Relaxed structures from a DFT study of Al on Ga's site in free-standing monolayer GaS

They can include metastable forms and reference structures, such as a clean host or a free molecule. Learned potentials proposed many of the starting structures, and made any amorphous part.

A slab (AlGa71S72, charge +2), relaxed in r2SCAN+rVV10:
144
Lattice="21.4627 0 0 -10.7314 18.5873 0 0 0 21" pbc="T T F"
S 3.607 2.082 8.172
S 7.168 2.068 8.2
S 10.733 2.065 8.198
S 14.297 2.068 8.201
S 17.858 2.082 8.173
S 0.001 2.178 8.221
S -1.796 5.174 8.203
S 1.799 5.174 8.204
S 5.376 5.172 8.2
S 8.948 5.165 8.197
S 12.518 5.165 8.197
S 16.089 5.172 8.201
S -3.578 8.266 8.198
S 0.001 8.259 8.204
S 3.58 8.266 8.197
S 7.156 8.26 8.198
S 10.733 8.257 8.197
S 14.309 8.26 8.198
S 8.94 11.346 8.2
S 12.525 11.346 8.2
S -5.36 11.354 8.197
S -1.787 11.359 8.202
S 1.789 11.359 8.202
S 5.363 11.354 8.197
S -7.147 14.443 8.202
S 7.15 14.443 8.203
S 10.732 14.423 8.172
S -3.578 14.457 8.204
S 0.001 14.456 8.202
S 3.58 14.457 8.204
S -8.843 17.497 8.22
S 8.845 17.497 8.219
S -5.35 17.556 8.202
S -1.781 17.553 8.197
S 1.784 17.553 8.198
S 5.353 17.556 8.204
Ga 0.001 -0.001 8.425
Ga 7.188 0.007 9.278
Ga 10.733 0.004 9.278
Ga 14.277 0.007 9.279
Ga 3.677 0.065 9.284
Ga 17.789 0.065 9.286
Ga 1.896 3.149 9.285
Ga 5.413 3.124 9.276
Ga 8.96 3.108 9.278
Ga 12.506 3.108 9.278
Ga 16.052 3.124 9.276
Ga 19.57 3.15 9.286
Ga 0.001 6.211 9.282
Ga 3.602 6.22 9.279
Ga 7.173 6.203 9.278
Ga 10.733 6.195 9.277
Ga 14.293 6.203 9.278
Ga 17.864 6.22 9.279
Ga -1.79 9.298 9.279
Ga 1.792 9.298 9.279
Ga 5.371 9.291 9.278
Ga 8.946 9.274 9.278
Ga 12.52 9.274 9.278
Ga 16.094 9.291 9.278
Ga 10.732 12.337 9.275
Ga -3.573 12.386 9.279
Ga 0.001 12.391 9.279
Ga 3.575 12.387 9.279
Ga 7.146 12.359 9.278
Ga 14.32 12.359 9.278
Ga 8.952 15.372 9.285
Ga 12.514 15.371 9.284
Ga -5.352 15.482 9.282
Ga -1.782 15.489 9.279
Ga 1.784 15.488 9.279
Ga 5.354 15.481 9.283
Ga 7.189 0.007 11.718
Ga 10.733 0.004 11.718
Ga 14.276 0.007 11.719
Ga 3.68 0.068 11.714
Ga 17.786 0.067 11.716
Ga 5.415 3.126 11.721
Ga 8.96 3.108 11.717
Ga 12.505 3.108 11.718
Ga 16.05 3.125 11.722
Ga 1.899 3.152 11.715
Ga 19.566 3.152 11.716
Ga 0.001 6.21 11.718
Ga 3.602 6.221 11.719
Ga 7.173 6.204 11.717
Ga 10.733 6.195 11.718
Ga 14.292 6.204 11.718
Ga 17.864 6.221 11.719
Ga -1.79 9.299 11.718
Ga 1.792 9.298 11.718
Ga 5.371 9.291 11.718
Ga 8.946 9.274 11.717
Ga 12.52 9.274 11.718
Ga 16.094 9.291 11.718
Ga 10.732 12.335 11.721
Ga -3.573 12.386 11.718
Ga 0.001 12.391 11.717
Ga 3.575 12.387 11.718
Ga 7.145 12.358 11.719
Ga 14.32 12.359 11.719
Ga 8.952 15.368 11.715
Ga 12.513 15.367 11.714
Ga -5.352 15.482 11.717
Ga -1.782 15.488 11.718
Ga 1.784 15.488 11.718
Ga 5.354 15.482 11.718
Al 0 0 12.633
S 3.61 2.083 12.828
S 7.17 2.068 12.796
S 10.732 2.065 12.797
S 14.295 2.068 12.797
S 17.854 2.083 12.828
S 0.001 2.167 12.762
S -1.798 5.176 12.796
S 1.801 5.176 12.796
S 5.377 5.173 12.796
S 8.948 5.165 12.798
S 12.517 5.165 12.798
S 16.088 5.173 12.796
S -3.578 8.267 12.799
S 0.001 8.259 12.793
S 3.581 8.267 12.799
S 7.156 8.26 12.797
S 10.733 8.256 12.798
S 14.309 8.26 12.798
S 8.94 11.344 12.796
S 12.525 11.345 12.796
S -5.36 11.354 12.799
S -1.787 11.359 12.795
S 1.789 11.359 12.794
S 5.363 11.353 12.799
S -7.147 14.441 12.796
S 7.149 14.44 12.796
S 10.732 14.419 12.827
S -3.577 14.457 12.792
S 0.001 14.456 12.795
S 3.579 14.457 12.794
S -8.854 17.504 12.759
S 8.855 17.503 12.763
S -5.348 17.557 12.796
S -1.781 17.553 12.799
S 1.783 17.553 12.799
S 5.35 17.557 12.796

A slab (AlGa71S72, charge +2), relaxed in r2SCAN+rVV10:
144
Lattice="21.4627 0 0 -10.7314 18.5873 0 0 0 21" pbc="T T F"
S 0 2.05 8.187
S 3.568 2.062 8.219
S 10.741 2.065 8.211
S 14.311 2.067 8.184
S 17.888 2.067 8.192
S -1.783 5.154 8.213
S 1.79 5.162 8.196
S 5.364 5.171 8.218
S 8.948 5.172 8.213
S 12.52 5.163 8.187
S 16.094 5.155 8.209
S 0.011 8.261 8.214
S 3.579 8.263 8.182
S 7.155 8.264 8.185
S 10.731 8.262 8.181
S 14.301 8.259 8.214
S -5.368 11.367 8.216
S -1.783 11.367 8.213
S 1.789 11.358 8.185
S 5.362 11.351 8.206
S 8.948 11.351 8.208
S 12.521 11.358 8.19
S -7.154 14.459 8.182
S -3.576 14.459 8.185
S 0 14.456 8.181
S 3.569 14.454 8.217
S 10.742 14.458 8.216
S -5.37 17.547 8.208
S -1.784 17.547 8.207
S -8.956 17.562 8.192
S 1.79 17.554 8.192
S 5.365 17.563 8.221
S 8.963 17.572 8.225
S 7.156 2.064 8.252
S -3.575 8.259 8.253
S 7.157 14.455 8.252
Ga 14.296 0.014 9.27
Ga 17.899 0.01 9.265
Ga -1.774 3.075 9.265
Ga 1.762 3.095 9.264
Ga 5.348 3.107 9.266
Ga 8.965 3.109 9.266
Ga 12.537 3.105 9.269
Ga 16.098 3.082 9.271
Ga 0.009 6.19 9.268
Ga 3.566 6.21 9.269
Ga 7.158 6.213 9.268
Ga 10.747 6.209 9.269
Ga 14.3 6.187 9.269
Ga 17.886 6.169 9.267
Ga -1.767 9.306 9.266
Ga 1.807 9.302 9.27
Ga 5.365 9.28 9.27
Ga 8.946 9.278 9.269
Ga 12.503 9.299 9.269
Ga 16.079 9.303 9.266
Ga -3.574 12.407 9.268
Ga 0.017 12.403 9.269
Ga 3.569 12.38 9.269
Ga 7.155 12.366 9.267
Ga 10.74 12.386 9.268
Ga 14.294 12.406 9.268
Ga -8.925 15.507 9.263
Ga -5.367 15.474 9.268
Ga -1.785 15.474 9.269
Ga 1.771 15.494 9.269
Ga 5.35 15.497 9.265
Ga 8.963 15.509 9.261
Ga -7.172 18.571 9.263
Ga -3.577 18.561 9.266
Ga 0.008 18.581 9.268
Ga 0.021 0.013 9.36
Ga 14.294 0.014 11.709
Ga 17.884 0.022 11.707
Ga 1.779 3.102 11.704
Ga 5.352 3.109 11.711
Ga 8.965 3.109 11.711
Ga 12.536 3.105 11.709
Ga 16.093 3.085 11.71
Ga 19.671 3.082 11.705
Ga 0.009 6.19 11.709
Ga 3.567 6.212 11.709
Ga 7.159 6.214 11.709
Ga 10.747 6.209 11.708
Ga 14.299 6.188 11.71
Ga 17.885 6.171 11.711
Ga -1.767 9.306 11.711
Ga 1.807 9.302 11.709
Ga 5.366 9.28 11.708
Ga 8.946 9.278 11.708
Ga 12.504 9.298 11.709
Ga 16.079 9.304 11.711
Ga -3.574 12.407 11.709
Ga 0.017 12.403 11.708
Ga 3.569 12.38 11.709
Ga 7.155 12.364 11.711
Ga 10.74 12.38 11.709
Ga 14.295 12.404 11.707
Ga -8.927 15.489 11.703
Ga -5.367 15.474 11.706
Ga -1.785 15.474 11.708
Ga 1.771 15.493 11.709
Ga 5.35 15.497 11.712
Ga 8.966 15.492 11.707
Ga -7.158 18.582 11.704
Ga -3.575 18.561 11.71
Ga 0.008 18.581 11.709
Al 0.017 0.011 11.861
S 7.157 2.064 12.725
S -3.575 8.26 12.726
S 7.157 14.454 12.727
S 0 2.081 12.819
S 3.573 2.064 12.764
S 10.741 2.064 12.767
S 14.309 2.067 12.797
S 17.884 2.07 12.796
S -1.784 5.155 12.767
S 1.792 5.162 12.783
S 5.365 5.172 12.761
S 8.948 5.172 12.764
S 12.519 5.163 12.791
S 16.093 5.157 12.772
S 0.011 8.261 12.765
S 3.579 8.264 12.797
S 7.155 8.264 12.793
S 10.731 8.261 12.797
S 14.301 8.26 12.765
S -5.368 11.368 12.761
S -1.783 11.368 12.765
S 1.789 11.359 12.793
S 5.362 11.351 12.773
S 8.948 11.35 12.771
S 12.522 11.357 12.788
S -7.153 14.457 12.794
S -3.576 14.46 12.791
S 0 14.456 12.797
S 3.569 14.454 12.762
S 10.742 14.453 12.767
S -8.928 17.546 12.813
S -5.369 17.547 12.769
S -1.784 17.547 12.77
S 1.789 17.554 12.787
S 5.364 17.564 12.759
S 8.936 17.555 12.784

A slab (AlGa71S72), relaxed in r2SCAN+rVV10:
144
Lattice="21.4627 0 0 -10.7314 18.5873 0 0 0 21" pbc="T T F"
S 0 2.053 8.201
S 3.578 2.068 8.198
S 7.157 2.068 8.198
S 10.734 2.066 8.204
S 14.311 2.066 8.207
S 17.887 2.066 8.209
S -1.787 5.164 8.204
S 1.789 5.166 8.202
S 5.368 5.166 8.2
S 8.945 5.165 8.203
S 12.522 5.164 8.206
S 16.098 5.163 8.206
S -3.575 8.261 8.205
S 0.002 8.264 8.204
S 3.578 8.264 8.206
S 7.155 8.263 8.207
S 10.732 8.262 8.205
S 14.31 8.261 8.205
S -5.364 11.359 8.201
S -1.786 11.359 8.205
S 1.791 11.36 8.209
S 5.367 11.36 8.209
S 8.943 11.36 8.205
S 12.52 11.359 8.201
S -7.154 14.458 8.197
S -3.574 14.457 8.198
S 0.003 14.457 8.206
S 3.579 14.457 8.209
S 7.155 14.458 8.207
S 10.731 14.458 8.203
S -8.954 17.564 8.198
S -5.364 17.556 8.195
S -1.785 17.556 8.2
S 1.792 17.555 8.207
S 5.367 17.555 8.208
S 8.955 17.563 8.205
Ga 7.156 0.002 9.27
Ga 10.733 0.001 9.277
Ga 14.312 0.001 9.281
Ga -1.776 3.093 9.27
Ga 1.779 3.093 9.264
Ga 5.366 3.099 9.27
Ga 8.945 3.099 9.275
Ga 12.522 3.099 9.28
Ga 16.1 3.098 9.28
Ga -3.575 6.195 9.279
Ga 0.001 6.198 9.276
Ga 3.579 6.197 9.276
Ga 7.156 6.196 9.277
Ga 10.733 6.197 9.279
Ga 14.311 6.196 9.279
Ga -5.364 9.295 9.277
Ga -1.787 9.294 9.279
Ga 1.79 9.294 9.281
Ga 5.367 9.295 9.281
Ga 8.945 9.295 9.279
Ga 12.521 9.295 9.277
Ga -7.154 12.394 9.272
Ga -3.576 12.393 9.274
Ga 0.001 12.392 9.28
Ga 3.579 12.393 9.283
Ga 7.156 12.394 9.281
Ga 10.733 12.394 9.276
Ga -8.941 15.503 9.263
Ga -5.364 15.491 9.267
Ga -1.787 15.491 9.275
Ga 1.791 15.49 9.281
Ga 5.367 15.49 9.281
Ga 8.944 15.502 9.269
Ga -7.163 18.583 9.261
Ga 7.166 18.582 9.271
Ga 0.002 0.002 9.356
Ga 3.583 0.008 11.699
Ga 7.157 0.002 11.707
Ga 10.733 0.001 11.715
Ga 14.309 0.001 11.718
Ga 17.882 0.006 11.71
Ga 1.796 3.1 11.703
Ga 5.371 3.102 11.708
Ga 8.945 3.099 11.712
Ga 12.521 3.099 11.717
Ga 16.095 3.101 11.718
Ga 19.669 3.1 11.709
Ga -3.577 6.197 11.716
Ga 0.001 6.198 11.713
Ga 3.58 6.198 11.713
Ga 7.156 6.197 11.714
Ga 10.733 6.197 11.716
Ga 14.31 6.197 11.717
Ga -5.364 9.295 11.714
Ga -1.787 9.295 11.716
Ga 1.79 9.294 11.718
Ga 5.367 9.294 11.718
Ga 8.944 9.294 11.717
Ga 12.522 9.295 11.715
Ga -7.153 12.392 11.709
Ga -3.576 12.393 11.712
Ga 0.001 12.393 11.717
Ga 3.579 12.393 11.721
Ga 7.156 12.392 11.718
Ga 10.733 12.389 11.713
Ga -5.364 15.491 11.704
Ga -1.788 15.491 11.712
Ga 1.79 15.49 11.719
Ga 5.367 15.49 11.718
Ga 8.947 15.483 11.708
Ga 12.519 15.485 11.702
Al 0.003 0.003 11.854
S 0.003 2.08 12.805
S 3.581 2.068 12.782
S 7.155 2.066 12.784
S 10.732 2.066 12.789
S 14.309 2.066 12.793
S 17.886 2.068 12.79
S -1.787 5.163 12.788
S 1.791 5.162 12.783
S 5.368 5.163 12.787
S 8.944 5.163 12.788
S 12.521 5.164 12.791
S 16.098 5.165 12.792
S -3.576 8.262 12.79
S 0.001 8.261 12.791
S 3.578 8.26 12.791
S 7.156 8.261 12.79
S 10.734 8.262 12.79
S 14.31 8.263 12.789
S -5.365 11.362 12.786
S -1.789 11.36 12.789
S 1.789 11.359 12.793
S 5.368 11.359 12.794
S 8.946 11.36 12.791
S 12.523 11.36 12.787
S -7.154 14.459 12.779
S -3.578 14.46 12.784
S -0.001 14.459 12.79
S 3.579 14.458 12.794
S 7.158 14.459 12.79
S 10.735 14.456 12.786
S -8.928 17.55 12.799
S 8.936 17.549 12.804
S -5.366 17.557 12.777
S -1.789 17.556 12.786
S 1.789 17.556 12.792
S 5.369 17.557 12.791

A slab (AlGa71S72, charge +1, net moment 1 μB), relaxed in r2SCAN+rVV10:
144
Lattice="21.4627 0 0 -10.7314 18.5873 0 0 0 21" pbc="T T F"
S 3.588 2.068 8.198
S 7.158 2.065 8.207
S 10.731 2.066 8.21
S 14.304 2.066 8.201
S 17.876 2.071 8.203
S -1.79 5.176 8.194
S 1.791 5.173 8.192
S 5.369 5.165 8.204
S 8.944 5.163 8.209
S 12.519 5.164 8.208
S 16.095 5.168 8.201
S -3.577 8.264 8.206
S 0.001 8.262 8.204
S 3.578 8.263 8.202
S 7.156 8.261 8.208
S 10.732 8.261 8.209
S 14.308 8.263 8.208
S -5.365 11.359 8.209
S -1.788 11.36 8.207
S 1.789 11.36 8.205
S 5.366 11.358 8.204
S 8.943 11.356 8.206
S 12.523 11.358 8.208
S 7.148 14.449 8.196
S 10.735 14.445 8.205
S -7.145 14.45 8.198
S -3.578 14.457 8.211
S 0 14.457 8.207
S 3.578 14.456 8.205
S -5.355 17.551 8.197
S -1.787 17.555 8.208
S 1.786 17.554 8.205
S 5.354 17.55 8.192
S 0.003 2.07 8.286
S -8.933 17.55 8.285
S 8.939 17.55 8.291
Ga 0.005 0 9.323
Ga 3.622 0.014 9.278
Ga 7.163 0 9.28
Ga 10.732 0.001 9.28
Ga 14.299 0.003 9.276
Ga 17.84 0.012 9.271
Ga 1.828 3.13 9.271
Ga 5.379 3.106 9.278
Ga 8.945 3.1 9.282
Ga 12.517 3.1 9.279
Ga 16.08 3.109 9.276
Ga 19.642 3.131 9.273
Ga -3.583 6.203 9.278
Ga 0.002 6.202 9.276
Ga 3.583 6.203 9.275
Ga 7.158 6.197 9.28
Ga 10.732 6.196 9.281
Ga 14.306 6.198 9.279
Ga -5.366 9.294 9.28
Ga -1.788 9.296 9.279
Ga 1.79 9.295 9.277
Ga 5.367 9.293 9.277
Ga 8.944 9.291 9.281
Ga 12.52 9.291 9.281
Ga -7.15 12.385 9.282
Ga -3.575 12.39 9.282
Ga 0 12.392 9.279
Ga 3.577 12.39 9.278
Ga 7.152 12.382 9.279
Ga 10.732 12.373 9.283
Ga 8.936 15.44 9.276
Ga 12.533 15.444 9.281
Ga -5.362 15.488 9.281
Ga -1.786 15.489 9.281
Ga 1.787 15.489 9.278
Ga 5.361 15.486 9.276
Ga 3.634 0.024 11.714
Ga 7.165 0.001 11.719
Ga 10.731 0.001 11.718
Ga 14.297 0.003 11.715
Ga 17.83 0.019 11.708
Ga 1.841 3.132 11.707
Ga 5.383 3.108 11.717
Ga 8.946 3.1 11.72
Ga 12.517 3.1 11.717
Ga 16.077 3.111 11.713
Ga 19.632 3.135 11.71
Ga -3.584 6.204 11.716
Ga 0 6.202 11.714
Ga 3.585 6.204 11.713
Ga 7.157 6.197 11.718
Ga 10.731 6.196 11.719
Ga 14.305 6.198 11.717
Ga -5.366 9.293 11.718
Ga -1.788 9.296 11.716
Ga 1.79 9.295 11.715
Ga 5.366 9.293 11.715
Ga 8.943 9.29 11.718
Ga 12.52 9.289 11.719
Ga -7.149 12.383 11.721
Ga -3.574 12.39 11.719
Ga 0.001 12.392 11.717
Ga 3.576 12.39 11.715
Ga 7.15 12.38 11.717
Ga 10.732 12.37 11.72
Ga 8.937 15.424 11.713
Ga 12.53 15.428 11.718
Ga -5.362 15.487 11.72
Ga -1.786 15.489 11.718
Ga 1.787 15.489 11.716
Ga 5.361 15.486 11.714
Al -10.723 18.582 11.879
S 0.003 2.091 12.725
S -8.913 17.537 12.741
S 8.92 17.54 12.724
S 3.589 2.072 12.801
S 7.157 2.065 12.794
S 10.732 2.066 12.79
S 14.305 2.065 12.792
S 17.874 2.073 12.787
S -1.791 5.175 12.799
S 1.793 5.172 12.794
S 5.367 5.166 12.792
S 8.943 5.164 12.791
S 12.519 5.164 12.79
S 16.096 5.168 12.793
S -3.576 8.263 12.79
S 0.001 8.26 12.789
S 3.578 8.262 12.788
S 7.154 8.261 12.788
S 10.731 8.261 12.791
S 14.309 8.261 12.79
S -5.363 11.358 12.792
S -1.787 11.359 12.791
S 1.789 11.358 12.788
S 5.364 11.357 12.79
S 8.94 11.355 12.794
S 12.523 11.355 12.795
S -7.145 14.449 12.808
S 7.146 14.448 12.799
S 10.733 14.441 12.803
S -3.577 14.458 12.791
S 0.001 14.457 12.79
S 3.579 14.457 12.788
S -5.355 17.552 12.803
S -1.787 17.555 12.793
S 1.788 17.554 12.79
S 5.354 17.551 12.797

A slab (AlGa71S72, charge +1, net moment 1 μB), relaxed in r2SCAN+rVV10:
144
Lattice="21.4627 0 0 -10.7314 18.5873 0 0 0 21" pbc="T T F"
S 0.003 2.045 8.208
S 3.581 2.061 8.198
S 7.153 2.065 8.204
S 10.732 2.067 8.212
S 14.309 2.064 8.196
S 17.884 2.06 8.198
S -1.791 5.158 8.233
S 1.796 5.158 8.223
S 5.37 5.16 8.195
S 8.943 5.163 8.197
S 12.52 5.163 8.194
S 16.091 5.16 8.201
S -3.581 8.265 8.212
S 0.003 8.267 8.226
S 3.582 8.261 8.197
S 7.153 8.257 8.196
S 10.733 8.256 8.201
S 14.309 8.26 8.191
S -5.363 11.36 8.192
S -1.789 11.363 8.197
S 1.79 11.361 8.192
S 5.363 11.357 8.198
S 8.942 11.355 8.226
S 12.526 11.356 8.214
S -7.15 14.458 8.203
S -3.577 14.454 8.197
S 0 14.454 8.2
S 3.577 14.455 8.195
S 7.152 14.459 8.212
S 10.735 14.461 8.226
S -8.952 17.564 8.2
S -5.367 17.553 8.199
S -1.79 17.552 8.216
S 1.791 17.553 8.209
S 5.367 17.555 8.192
S 8.956 17.565 8.202
Ga 7.146 0.001 9.273
Ga 10.734 -0.001 9.271
Ga 14.316 0.002 9.27
Ga 1.787 3.077 9.266
Ga 5.364 3.098 9.274
Ga 8.939 3.102 9.273
Ga 12.526 3.102 9.271
Ga 16.096 3.092 9.271
Ga 19.68 3.071 9.264
Ga 0.008 6.195 9.268
Ga 3.595 6.199 9.272
Ga 7.156 6.193 9.273
Ga 10.732 6.189 9.272
Ga 14.302 6.198 9.272
Ga 17.869 6.198 9.27
Ga -1.795 9.307 9.272
Ga 1.806 9.306 9.272
Ga 5.37 9.292 9.273
Ga 8.941 9.276 9.272
Ga 12.523 9.283 9.273
Ga 16.085 9.301 9.273
Ga -7.142 12.394 9.273
Ga -3.579 12.393 9.273
Ga 0.003 12.39 9.272
Ga 3.575 12.393 9.272
Ga 7.142 12.392 9.27
Ga 10.738 12.39 9.271
Ga -8.928 15.509 9.266
Ga -5.36 15.491 9.273
Ga -1.79 15.48 9.273
Ga 1.79 15.483 9.271
Ga 5.356 15.496 9.27
Ga 8.938 15.51 9.265
Ga -7.16 18.58 9.268
Ga 7.16 18.578 9.265
Ga -10.728 18.579 9.359
Ga 3.586 0.004 11.707
Ga 7.149 0.001 11.712
Ga 10.734 0 11.712
Ga 14.314 0.002 11.709
Ga 17.877 0.002 11.703
Ga 1.804 3.084 11.707
Ga 5.369 3.101 11.712
Ga 8.94 3.103 11.712
Ga 12.526 3.103 11.71
Ga 16.091 3.095 11.709
Ga 19.664 3.077 11.705
Ga 0.008 6.195 11.712
Ga 3.596 6.201 11.711
Ga 7.157 6.193 11.711
Ga 10.732 6.189 11.711
Ga 14.301 6.198 11.71
Ga 17.868 6.199 11.711
Ga -1.795 9.307 11.711
Ga 1.805 9.306 11.711
Ga 5.37 9.292 11.711
Ga 8.941 9.275 11.711
Ga 12.524 9.282 11.711
Ga 16.085 9.301 11.711
Ga -7.142 12.392 11.711
Ga -3.579 12.392 11.711
Ga 0.003 12.39 11.711
Ga 3.575 12.393 11.71
Ga 7.141 12.39 11.711
Ga 10.738 12.385 11.713
Ga -8.931 15.492 11.707
Ga -5.36 15.491 11.711
Ga -1.789 15.48 11.712
Ga 1.79 15.483 11.71
Ga 5.356 15.496 11.708
Ga 8.94 15.493 11.706
Al -10.728 18.58 11.856
S -1.792 5.158 12.748
S 0.002 2.074 12.799
S 3.584 2.063 12.792
S 7.155 2.065 12.782
S 10.733 2.067 12.772
S 14.308 2.064 12.785
S 17.879 2.062 12.787
S 1.797 5.158 12.762
S 5.37 5.162 12.791
S 8.943 5.163 12.787
S 12.521 5.163 12.789
S 16.091 5.161 12.781
S -3.581 8.264 12.771
S 0.003 8.266 12.757
S 3.582 8.262 12.787
S 7.153 8.258 12.788
S 10.733 8.256 12.782
S 14.309 8.259 12.792
S -5.363 11.359 12.793
S -1.788 11.363 12.787
S 1.791 11.362 12.791
S 5.362 11.357 12.785
S 8.941 11.354 12.759
S 12.526 11.354 12.771
S -7.151 14.456 12.782
S -3.577 14.455 12.788
S 0.001 14.454 12.783
S 3.578 14.456 12.786
S 7.152 14.459 12.769
S 10.733 14.457 12.762
S -8.927 17.549 12.809
S -5.366 17.554 12.788
S -1.789 17.552 12.77
S 1.792 17.553 12.773
S 5.366 17.556 12.788
S 8.929 17.551 12.804

A slab (AlGa71S72), relaxed in HSE06:
144
Lattice="21.5908 0 0 -10.7954 18.6982 0 0 0 21" pbc="T T F"
S -0.001 2.065 8.196
S 3.598 2.077 8.199
S 7.197 2.078 8.198
S 10.796 2.077 8.2
S 14.395 2.077 8.201
S 17.993 2.077 8.201
S -1.799 5.193 8.2
S 1.799 5.194 8.2
S 5.398 5.194 8.197
S 8.997 5.194 8.198
S 12.595 5.194 8.2
S 16.193 5.193 8.201
S -3.598 8.31 8.201
S 0 8.311 8.2
S 3.598 8.311 8.199
S 7.197 8.311 8.199
S 10.796 8.311 8.199
S 14.394 8.31 8.2
S -5.398 11.427 8.2
S -1.799 11.426 8.2
S 1.8 11.427 8.201
S 5.398 11.427 8.201
S 8.996 11.428 8.2
S 12.594 11.427 8.199
S -7.198 14.543 8.198
S -3.598 14.543 8.199
S 0.001 14.543 8.201
S 3.599 14.543 8.202
S 7.197 14.544 8.202
S 10.795 14.544 8.2
S -9.008 17.666 8.198
S -5.398 17.659 8.198
S -1.799 17.659 8.199
S 1.8 17.659 8.201
S 5.398 17.66 8.201
S 9.008 17.666 8.202
Ga 0.001 0.003 9.339
Ga 7.196 0 9.262
Ga 10.796 0 9.265
Ga 14.396 0 9.266
Ga -1.789 3.11 9.257
Ga 1.789 3.11 9.254
Ga 5.396 3.116 9.262
Ga 8.996 3.116 9.263
Ga 12.595 3.116 9.265
Ga 16.195 3.115 9.266
Ga -3.598 6.232 9.265
Ga -0.001 6.233 9.263
Ga 3.599 6.232 9.263
Ga 7.197 6.233 9.263
Ga 10.796 6.233 9.264
Ga 14.395 6.232 9.265
Ga -5.397 9.349 9.265
Ga -1.799 9.349 9.265
Ga 1.799 9.349 9.265
Ga 5.397 9.35 9.265
Ga 8.996 9.35 9.264
Ga 12.595 9.349 9.264
Ga -7.198 12.467 9.264
Ga -3.598 12.466 9.265
Ga 0 12.465 9.266
Ga 3.599 12.466 9.266
Ga 7.197 12.467 9.266
Ga 10.795 12.467 9.264
Ga -8.996 15.594 9.255
Ga -5.398 15.582 9.262
Ga -1.799 15.582 9.264
Ga 1.8 15.582 9.266
Ga 5.398 15.583 9.266
Ga 8.997 15.593 9.257
Ga -7.207 18.693 9.254
Ga 7.207 18.693 9.258
Ga 3.602 0.007 11.716
Ga 7.197 0.001 11.723
Ga 10.795 0 11.726
Ga 14.394 0 11.728
Ga 17.991 0.005 11.72
Ga 1.805 3.114 11.716
Ga 5.401 3.119 11.723
Ga 8.997 3.117 11.725
Ga 12.595 3.116 11.727
Ga 16.192 3.118 11.727
Ga 19.787 3.113 11.719
Ga -3.598 6.232 11.727
Ga 0 6.231 11.724
Ga 3.599 6.233 11.724
Ga 7.197 6.233 11.724
Ga 10.796 6.233 11.725
Ga 14.394 6.233 11.727
Ga -5.398 9.349 11.727
Ga -1.799 9.348 11.727
Ga 1.799 9.348 11.727
Ga 5.397 9.349 11.726
Ga 8.996 9.349 11.726
Ga 12.595 9.349 11.726
Ga -7.198 12.466 11.725
Ga -3.599 12.466 11.726
Ga 0 12.465 11.727
Ga 3.599 12.466 11.728
Ga 7.197 12.465 11.727
Ga 10.796 12.462 11.725
Ga -5.399 15.582 11.723
Ga -1.8 15.582 11.726
Ga 1.799 15.582 11.728
Ga 5.399 15.583 11.727
Ga 9 15.576 11.719
Ga 12.59 15.576 11.717
Al 0.003 -0.001 11.852
S 0.001 2.082 12.804
S 3.6 2.078 12.789
S 7.197 2.078 12.79
S 10.795 2.078 12.791
S 14.393 2.078 12.793
S 17.992 2.078 12.793
S -1.799 5.189 12.789
S 1.8 5.189 12.787
S 5.398 5.194 12.79
S 8.996 5.194 12.79
S 12.594 5.194 12.791
S 16.193 5.195 12.793
S -3.598 8.31 12.792
S 0 8.308 12.792
S 3.599 8.309 12.791
S 7.197 8.31 12.79
S 10.795 8.31 12.791
S 14.394 8.311 12.792
S -5.398 11.428 12.791
S -1.8 11.427 12.792
S 1.799 11.426 12.792
S 5.398 11.426 12.793
S 8.996 11.426 12.792
S 12.595 11.426 12.792
S -7.2 14.545 12.788
S -3.6 14.544 12.791
S -0.001 14.543 12.792
S 3.6 14.544 12.793
S 7.2 14.545 12.79
S 10.796 14.541 12.791
S -8.989 17.656 12.802
S -5.401 17.661 12.787
S -1.801 17.66 12.791
S 1.799 17.66 12.793
S 5.401 17.661 12.793
S 8.994 17.656 12.803
